Relaxed structures: Sc2Hg3Sb4

A uniaxial stress strained Sc2Hg3Sb4 along [110]. Positive strain is tensile. Indices refer to the conventional cell of the ordered crystal (P-43m). The atoms and the rest of the lattice relaxed, so that the only stress is the imposed one.

Sc2Hg3Sb4 (P-43m), relaxed in r2SCAN (VASP):
{"group": "P-43m", "cell": {"a": 6.599}, "sites": [["Hg", "3d", 0, 0, 0.5], ["Sb", "4e", 0.2508, 0.2508, 0.7492], ["Sc", "1a", 0, 0, 0], ["Sc", "1b", 0.5, 0.5, 0.5]]}

Sc2Hg3Sb4 (P-43m), relaxed in PBEsol (VASP):
{"group": "P-43m", "cell": {"a": 6.538}, "sites": [["Hg", "3d", 0, 0, 0.5], ["Sb", "4e", 0.2512, 0.2512, 0.7488], ["Sc", "1a", 0, 0, 0], ["Sc", "1b", 0.5, 0.5, 0.5]]}

Sc2Hg3Sb4 (P-43m), +1.2% uniaxial strain along [110], relaxed in r2SCAN (VASP):
{"group": "Cmm2", "cell": {"a": 9.298, "b": 9.444, "c": 6.562}, "sites": [["Hg", "2a", 0, 0, 0.4981], ["Hg", "4c", 0.25, 0.25, 0.0013], ["Sb", "4d", 0.2473, 0.5, 0.2495], ["Sb", "4e", 0, 0.2487, 0.7477], ["Sc", "2a", 0, 0, 0.9989], ["Sc", "2b", 0, 0.5, 0.506]]}

Sc2Hg3Sb4 (P-43m), +1.2% uniaxial strain along [110], relaxed in PBEsol (VASP):
{"group": "Cmm2", "cell": {"a": 9.194, "b": 9.358, "c": 6.509}, "sites": [["Hg", "2a", 0, 0, 0.4968], ["Hg", "4c", 0.25, 0.25, 0.0013], ["Sb", "4d", 0.2459, 0.5, 0.2496], ["Sb", "4e", 0, 0.2482, 0.7468], ["Sc", "2a", 0, 0, 0.9994], ["Sc", "2b", 0, 0.5, 0.5084]]}

Sc2Hg3Sb4 (P-43m), +2.4% uniaxial strain along [110], relaxed in r2SCAN (VASP):
{"group": "Cmm2", "cell": {"a": 9.266, "b": 9.556, "c": 6.524}, "sites": [["Hg", "2a", 0, 0, 0.4963], ["Hg", "4c", 0.25, 0.25, 0.0024], ["Sb", "4d", 0.2454, 0.5, 0.2484], ["Sb", "4e", 0, 0.2467, 0.7461], ["Sc", "2a", 0, 0, 0.9979], ["Sc", "2b", 0, 0.5, 0.512]]}

Sc2Hg3Sb4 (P-43m), +2.4% uniaxial strain along [110], relaxed in PBEsol (VASP):
{"group": "Cmm2", "cell": {"a": 9.144, "b": 9.469, "c": 6.475}, "sites": [["Hg", "2a", 0, 0, 0.4938], ["Hg", "4c", 0.25, 0.25, 0.0025], ["Sb", "4d", 0.2431, 0.5, 0.2481], ["Sb", "4e", 0, 0.2456, 0.7448], ["Sc", "2a", 0, 0, 0.9986], ["Sc", "2b", 0, 0.5, 0.5166]]}

Sc2Hg3Sb4 (P-43m), +3.6% uniaxial strain along [110], relaxed in r2SCAN (VASP):
{"group": "Cmm2", "cell": {"a": 9.237, "b": 9.668, "c": 6.483}, "sites": [["Hg", "2a", 0, 0, 0.4949], ["Hg", "4c", 0.25, 0.25, 0.0034], ["Sb", "4d", 0.2437, 0.5, 0.2474], ["Sb", "4e", 0, 0.2451, 0.7446], ["Sc", "2a", 0, 0, 0.9968], ["Sc", "2b", 0, 0.5, 0.5175]]}

Sc2Hg3Sb4 (P-43m), +3.6% uniaxial strain along [110], relaxed in PBEsol (VASP):
{"group": "Cmm2", "cell": {"a": 9.098, "b": 9.58, "c": 6.436}, "sites": [["Hg", "2a", 0, 0, 0.4914], ["Hg", "4c", 0.25, 0.25, 0.0037], ["Sb", "4d", 0.2405, 0.5, 0.2469], ["Sb", "4e", 0, 0.2434, 0.7427], ["Sc", "2a", 0, 0, 0.9977], ["Sc", "2b", 0, 0.5, 0.5245]]}

Sc2Hg3Sb4 (P-43m), +3.6% uniaxial strain along [110], other dimensions held, relaxed in r2SCAN (VASP):
{"group": "Cmm2", "cell": {"a": 9.332, "b": 9.668, "c": 6.599}, "sites": [["Hg", "2a", 0, 0, 0.4969], ["Hg", "4c", 0.25, 0.25, 0.0024], ["Sb", "4d", 0.2462, 0.5, 0.2476], ["Sb", "4e", 0, 0.2461, 0.7469], ["Sc", "2a", 0, 0, 0.9975], ["Sc", "2b", 0, 0.5, 0.5118]]}

Sc2Hg3Sb4 (P-43m), +3.6% uniaxial strain along [110], other dimensions held, relaxed in PBEsol (VASP):
{"group": "Cmm2", "cell": {"a": 9.247, "b": 9.58, "c": 6.538}, "sites": [["Hg", "2a", 0, 0, 0.4957], ["Hg", "4c", 0.25, 0.25, 0.0023], ["Sb", "4d", 0.2449, 0.5, 0.2477], ["Sb", "4e", 0, 0.2457, 0.7461], ["Sc", "2a", 0, 0, 0.9981], ["Sc", "2b", 0, 0.5, 0.514]]}
